Relaxed crystal structures

SrLa3Pt8 (R3m), relaxed in r2SCAN:
{"group": "R3m", "cell": {"a": 5.53, "c": 27.086}, "sites": [["Sr", "3a", 0, 0, 0], ["La", "3a", 0, 0, 0.124], ["La", "3a", 0, 0, 0.5017], ["La", "3a", 0, 0, 0.6277], ["Pt", "3a", 0, 0, 0.3134], ["Pt", "3a", 0, 0, 0.8132], ["Pt", "9b", 0.1659, 0.8341, 0.3971], ["Pt", "9b", 0.1672, 0.8328, 0.896]]}

LaPtBi (F-43m), relaxed in PBEsol:
{"group": "F-43m", "cell": {"a": 6.865}, "sites": [["La", "4a", 0, 0, 0], ["Pt", "4c", 0.25, 0.25, 0.25], ["Bi", "4b", 0.5, 0.5, 0.5]]}
